Relaxed structures: Pm-3m LaAlO3(100) on Pnma Cs2S(100)

8 cells of LaAlO3(100) on 2 of Cs2S(100), with [01-1] along [001]; the film is strained by +0.3% and −2.5% in the plane and +1.0% along its normal. The learned potential PET-MAD placed the film on the substrate, for up to three pairs of terminations. DFT then relaxed up to 6 Å on each side of the interface, with the rest of the substrate held and the rest of the film rigid, and the same atoms of each slab alone.

The interface (40 Al, 40 Cs, 40 La, 120 O and 20 S atoms), relaxed in r2SCAN+rVV10:
260
Lattice="0 10.4148 0 -10.7079 0 0 0 0 56" pbc="T T F"
Cs -9.362 7.256 7.323
Cs -4.008 7.256 7.323
Cs -9.373 1.041 7.659
Cs -4.019 1.041 7.659
S -6.7 9.224 8.729
S -1.347 9.224 8.729
S -9.369 4.094 8.979
S -4.015 4.094 8.979
Cs -6.689 5.867 9.863
Cs -1.335 5.867 9.863
Cs -6.691 1.847 10.674
Cs -1.337 1.847 10.674
Cs -9.366 8.659 11.218
Cs -4.012 8.659 11.218
Cs -9.366 4.43 12.4
Cs -4.012 4.43 12.4
S -9.369 1.16 13.126
S -4.016 1.16 13.126
S -6.692 6.367 13.258
S -1.339 6.367 13.258
Cs -6.692 9.656 14.054
Cs -1.339 9.656 14.054
Cs -6.692 3.384 15.09
Cs -1.339 3.384 15.09
Cs -9.369 7.031 15.529
Cs -4.016 7.031 15.529
Cs -9.369 0.759 16.565
Cs -4.016 0.759 16.565
S -9.369 4.048 17.361
S -4.016 4.048 17.361
S -6.692 9.255 17.493
S -1.339 9.255 17.493
Cs -6.692 5.966 18.288
Cs -1.339 5.966 18.288
Cs -6.692 1.823 19.325
Cs -1.339 1.823 19.325
Cs -9.369 8.592 19.763
Cs -4.016 8.592 19.763
Cs -9.369 4.449 20.8
Cs -4.016 4.449 20.8
S -9.369 1.16 21.595
S -4.016 1.16 21.595
S -6.692 6.367 21.727
S -1.339 6.367 21.727
Cs -1.339 9.668 22.396
Cs -6.691 9.649 22.459
Cs -6.685 3.444 23.547
Cs -1.329 3.253 23.561
Cs -9.582 6.871 24.112
Cs -3.764 6.854 24.107
Cs -9.243 0.493 25.204
Cs -4.162 0.484 25.228
S -1.345 9.271 25.697
S -9.386 3.941 25.801
S -3.966 3.91 25.816
Cs -6.582 6.101 27.123
Cs -1.338 1.979 27.347
Cs -1.299 6.324 27.264
S -6.762 9.391 27.321
Cs -6.729 2.318 27.384
Al -6.486 9.597 29.546
O -2.608 0.627 29.907
O -7.927 5.808 29.931
O -8.002 0.295 30.029
O -0.178 2.91 29.978
O -8.027 3.019 30.022
O -5.208 2.974 29.999
O -2.648 5.34 29.953
O -5.387 8.132 30.043
O -2.598 8.132 29.963
O -10.488 8.164 29.965
Al -1.252 9.448 30.011
O -10.673 0.345 30.075
Al -9.36 1.645 30.074
Al -4.118 1.554 30.13
Al -6.652 4.304 30.14
O -5.308 5.551 30.11
Al -3.984 6.84 30.064
O -5.322 0.338 30.163
Al -1.176 4.361 30.203
Al -9.433 6.741 30.151
O -10.651 5.542 30.269
La -6.724 1.571 31.836
La -4.026 9.423 31.826
La -1.28 1.581 31.902
O -9.331 1.703 31.919
O -3.849 1.773 31.897
O -1.477 4.104 31.934
O -6.712 4.24 31.94
La -4.046 4.29 31.927
La -6.597 6.91 31.882
O -3.895 6.871 31.913
La -1.344 6.913 31.925
O -9.149 7 31.908
O -6.811 9.343 31.911
O -1.363 9.43 31.875
La -9.322 9.51 31.855
La -9.276 4.22 31.961
O -5.366 0.387 33.718
O -0.005 5.592 33.702
O -8.046 0.316 33.824
O -2.694 0.294 33.812
O -0.011 0.38 33.782
Al -9.335 1.65 33.845
Al -3.975 1.655 33.823
O -7.963 2.907 33.848
O -10.626 2.998 33.825
O -5.282 2.992 33.824
Al -6.664 4.242 33.839
Al -1.328 4.23 33.831
O -8.055 5.498 33.836
O -2.677 5.521 33.836
O -5.356 5.599 33.785
Al -9.313 6.878 33.826
Al -3.969 6.864 33.844
O -10.649 8.188 33.795
O -5.258 8.205 33.8
Al -6.68 9.445 33.81
Al -1.319 9.455 33.828
O -2.606 2.9 33.924
O -7.952 8.111 33.945
O -2.593 8.111 33.852
O -9.338 1.646 35.73
La -6.661 1.646 35.73
O -3.984 1.646 35.73
La -1.307 1.646 35.73
La -9.338 4.25 35.73
O -6.661 4.25 35.73
La -3.984 4.25 35.73
O -1.307 4.25 35.73
O -9.338 6.854 35.73
La -6.661 6.854 35.73
O -3.984 6.854 35.73
La -1.307 6.854 35.73
La -9.338 9.458 35.73
O -6.661 9.458 35.73
La -3.984 9.458 35.73
O -1.307 9.458 35.73
O -10.676 0.345 37.635
O -7.999 0.345 37.635
O -5.322 0.345 37.635
O -2.645 0.345 37.635
Al -9.338 1.646 37.635
Al -3.984 1.646 37.635
O -10.676 2.948 37.635
O -7.999 2.948 37.635
O -5.322 2.948 37.635
O -2.645 2.948 37.635
Al -6.661 4.25 37.635
Al -1.307 4.25 37.635
O -10.676 5.552 37.635
O -7.999 5.552 37.635
O -5.322 5.552 37.635
O -2.645 5.552 37.635
Al -9.338 6.854 37.635
Al -3.984 6.854 37.635
O -10.676 8.156 37.635
O -7.999 8.156 37.635
O -5.322 8.156 37.635
O -2.645 8.156 37.635
Al -6.661 9.458 37.635
Al -1.307 9.458 37.635
O -9.338 1.646 39.541
La -6.661 1.646 39.541
O -3.984 1.646 39.541
La -1.307 1.646 39.541
La -9.338 4.25 39.541
O -6.661 4.25 39.541
La -3.984 4.25 39.541
O -1.307 4.25 39.541
O -9.338 6.854 39.541
La -6.661 6.854 39.541
O -3.984 6.854 39.541
La -1.307 6.854 39.541
La -9.338 9.458 39.541
O -6.661 9.458 39.541
La -3.984 9.458 39.541
O -1.307 9.458 39.541
O -10.676 0.345 41.447
O -7.999 0.345 41.447
O -5.322 0.345 41.447
O -2.645 0.345 41.447
Al -9.338 1.646 41.447
Al -3.984 1.646 41.447
O -10.676 2.948 41.447
O -7.999 2.948 41.447
O -5.322 2.948 41.447
O -2.645 2.948 41.447
Al -6.661 4.25 41.447
Al -1.307 4.25 41.447
O -10.676 5.552 41.447
O -7.999 5.552 41.447
O -5.322 5.552 41.447
O -2.645 5.552 41.447
Al -9.338 6.854 41.447
Al -3.984 6.854 41.447
O -10.676 8.156 41.447
O -7.999 8.156 41.447
O -5.322 8.156 41.447
O -2.645 8.156 41.447
Al -6.661 9.458 41.447
Al -1.307 9.458 41.447
O -9.307 1.662 43.349
La -6.687 1.666 43.33
O -3.895 1.718 43.349
La -9.318 4.238 43.328
O -6.691 4.235 43.349
O -1.394 4.178 43.349
O -9.249 6.925 43.349
O -3.953 6.87 43.349
La -1.333 6.874 43.33
O -6.747 9.385 43.349
La -3.964 9.445 43.328
O -1.337 9.442 43.349
La -1.297 1.637 43.355
La -3.999 4.267 43.355
La -6.651 6.844 43.355
La -9.353 9.474 43.355
O -5.317 0.339 44.991
O -10.671 5.546 44.991
O -10.67 0.339 45.175
Al -4.001 1.639 45.237
O -10.666 2.949 45.249
O -5.343 2.938 45.246
Al -1.291 4.258 45.236
O -5.316 5.546 45.175
Al -9.355 6.846 45.237
O -10.697 8.145 45.246
O -5.312 8.157 45.249
Al -6.645 9.466 45.236
O -2.652 0.343 45.276
O -7.985 0.355 45.274
Al -9.364 1.615 45.311
O -8.002 2.951 45.282
Al -6.634 4.283 45.312
O -8.006 5.551 45.276
O -2.631 5.562 45.274
Al -4.01 6.822 45.311
O -2.648 8.159 45.282
Al -1.28 9.491 45.312
O -2.65 2.952 45.459
O -8.004 8.159 45.459
La -6.639 1.638 46.992
La -9.362 4.266 46.99
La -1.285 6.845 46.992
La -4.008 9.474 46.99
O -4.257 1.427 47.111
O -1.035 4.47 47.11
O -9.611 6.635 47.111
O -6.389 9.677 47.11
O -9.343 1.653 47.262
La -1.41 1.763 47.283
La -3.884 4.148 47.284
O -6.655 4.246 47.261
O -3.989 6.86 47.262
La -6.764 6.97 47.283
La -9.238 9.355 47.284
O -1.301 9.454 47.261
O -2.651 2.953 48.599
O -8.005 8.16 48.599

The strained slab of Pm-3m LaAlO3(100) alone (40 Al, 40 La and 120 O atoms), relaxed in r2SCAN+rVV10:
200
Lattice="0 10.4148 0 -10.7079 0 0 0 0 32" pbc="T T F"
O -2.631 0.457 6.652
O -4.978 2.852 6.681
O -0.054 2.931 6.741
O -7.925 3.058 6.714
O -2.58 5.331 6.714
O -5.417 5.475 6.735
O -10.343 5.556 6.676
O -7.975 7.931 6.654
O -8.049 0.286 6.834
Al -4.141 1.324 6.845
Al -9.352 1.63 6.808
Al -6.349 3.947 6.801
Al -0.997 4.452 6.803
Al -3.998 6.767 6.803
Al -9.494 7.077 6.845
O -2.684 8.101 6.833
Al -6.737 9.321 6.841
Al -1.381 9.495 6.843
O -5.441 0.194 6.893
O -10.706 0.357 6.915
O -5.342 8.053 6.905
O -0.074 8.22 6.894
La -6.712 1.511 8.639
O -3.86 1.608 8.634
La -1.256 1.591 8.623
O -6.631 4.183 8.614
O -1.276 4.219 8.616
O -9.219 6.789 8.634
La -6.611 6.802 8.611
La -1.362 6.891 8.637
La -4.021 9.328 8.602
La -9.37 9.482 8.61
O -9.286 1.7 8.669
La -9.283 4.194 8.68
La -3.925 4.205 8.677
O -3.937 6.699 8.666
O -6.795 9.33 8.696
O -1.444 9.484 8.698
O -5.287 0.242 10.508
O -10.636 0.284 10.524
O -5.343 2.842 10.54
O -2.666 2.958 10.55
O -10.61 5.474 10.546
O -7.933 5.526 10.549
O -5.363 8.035 10.524
O -0.015 8.077 10.507
O -7.958 0.346 10.569
Al -9.323 1.616 10.584
Al -3.962 1.584 10.558
O -10.684 2.888 10.564
O -8.013 2.943 10.586
Al -6.632 4.186 10.569
Al -1.278 4.215 10.57
O -5.245 5.429 10.565
O -2.575 5.542 10.583
Al -9.315 6.815 10.558
Al -3.97 6.784 10.583
O -2.689 8.133 10.569
Al -6.679 9.384 10.572
Al -1.327 9.429 10.572
O -2.604 0.345 10.655
O -8.046 8.141 10.652
O -9.326 1.597 12.469
La -6.649 1.597 12.469
O -3.972 1.597 12.469
La -1.295 1.597 12.469
La -9.326 4.2 12.469
O -6.649 4.2 12.469
La -3.972 4.2 12.469
O -1.295 4.2 12.469
O -9.326 6.804 12.469
La -6.649 6.804 12.469
O -3.972 6.804 12.469
La -1.295 6.804 12.469
La -9.326 9.408 12.469
O -6.649 9.408 12.469
La -3.972 9.408 12.469
O -1.295 9.408 12.469
O -10.664 0.295 14.375
O -7.987 0.295 14.375
O -5.31 0.295 14.375
O -2.633 0.295 14.375
Al -9.326 1.597 14.375
Al -3.972 1.597 14.375
O -10.664 2.898 14.375
O -7.987 2.898 14.375
O -5.31 2.898 14.375
O -2.633 2.898 14.375
Al -6.649 4.2 14.375
Al -1.295 4.2 14.375
O -10.664 5.502 14.375
O -7.987 5.502 14.375
O -5.31 5.502 14.375
O -2.633 5.502 14.375
Al -9.326 6.804 14.375
Al -3.972 6.804 14.375
O -10.664 8.106 14.375
O -7.987 8.106 14.375
O -5.31 8.106 14.375
O -2.633 8.106 14.375
Al -6.649 9.408 14.375
Al -1.295 9.408 14.375
O -9.326 1.597 16.28
La -6.649 1.597 16.28
O -3.972 1.597 16.28
La -1.295 1.597 16.28
La -9.326 4.2 16.28
O -6.649 4.2 16.28
La -3.972 4.2 16.28
O -1.295 4.2 16.28
O -9.326 6.804 16.28
La -6.649 6.804 16.28
O -3.972 6.804 16.28
La -1.295 6.804 16.28
La -9.326 9.408 16.28
O -6.649 9.408 16.28
La -3.972 9.408 16.28
O -1.295 9.408 16.28
O -10.664 0.295 18.186
O -7.987 0.295 18.186
O -5.31 0.295 18.186
O -2.633 0.295 18.186
Al -9.326 1.597 18.186
Al -3.972 1.597 18.186
O -10.664 2.898 18.186
O -7.987 2.898 18.186
O -5.31 2.898 18.186
O -2.633 2.898 18.186
Al -6.649 4.2 18.186
Al -1.295 4.2 18.186
O -10.664 5.502 18.186
O -7.987 5.502 18.186
O -5.31 5.502 18.186
O -2.633 5.502 18.186
Al -9.326 6.804 18.186
Al -3.972 6.804 18.186
O -10.664 8.106 18.186
O -7.987 8.106 18.186
O -5.31 8.106 18.186
O -2.633 8.106 18.186
Al -6.649 9.408 18.186
Al -1.295 9.408 18.186
O -9.295 1.613 20.088
La -6.675 1.616 20.07
La -1.285 1.587 20.094
O -3.883 1.668 20.089
O -1.382 4.128 20.088
La -9.306 4.188 20.068
O -6.679 4.185 20.088
La -3.987 4.217 20.095
La -6.639 6.794 20.094
O -3.941 6.82 20.088
La -1.321 6.824 20.07
O -9.237 6.875 20.089
O -6.736 9.335 20.088
La -9.341 9.424 20.095
La -3.952 9.395 20.068
O -1.325 9.392 20.088
O -5.305 0.289 21.73
O -10.659 5.496 21.73
O -10.658 0.289 21.914
O -5.304 5.497 21.914
O -7.973 0.305 22.013
O -2.64 0.293 22.015
Al -3.989 1.589 21.976
O -10.654 2.899 21.988
O -7.99 2.901 22.021
O -5.331 2.888 21.985
Al -1.279 4.208 21.976
O -7.994 5.501 22.015
O -2.619 5.512 22.013
Al -9.343 6.796 21.976
O -10.685 8.095 21.985
O -5.3 8.107 21.988
O -2.636 8.109 22.021
Al -6.633 9.416 21.976
Al -9.352 1.565 22.051
Al -6.622 4.233 22.051
Al -3.998 6.772 22.051
Al -1.268 9.441 22.051
O -2.638 2.902 22.199
O -7.992 8.11 22.199
La -6.627 1.588 23.732
La -9.35 4.216 23.73
La -1.273 6.795 23.732
La -3.996 9.424 23.73
O -1.023 4.42 23.85
O -6.377 9.627 23.85
O -4.245 1.377 23.85
O -9.599 6.585 23.85
O -9.331 1.603 24.002
La -1.398 1.713 24.023
La -3.872 4.098 24.023
O -6.643 4.196 24.001
O -3.977 6.81 24.002
La -6.752 6.92 24.023
La -9.226 9.305 24.023
O -1.289 9.404 24.001
O -2.639 2.903 25.339
O -7.993 8.111 25.339
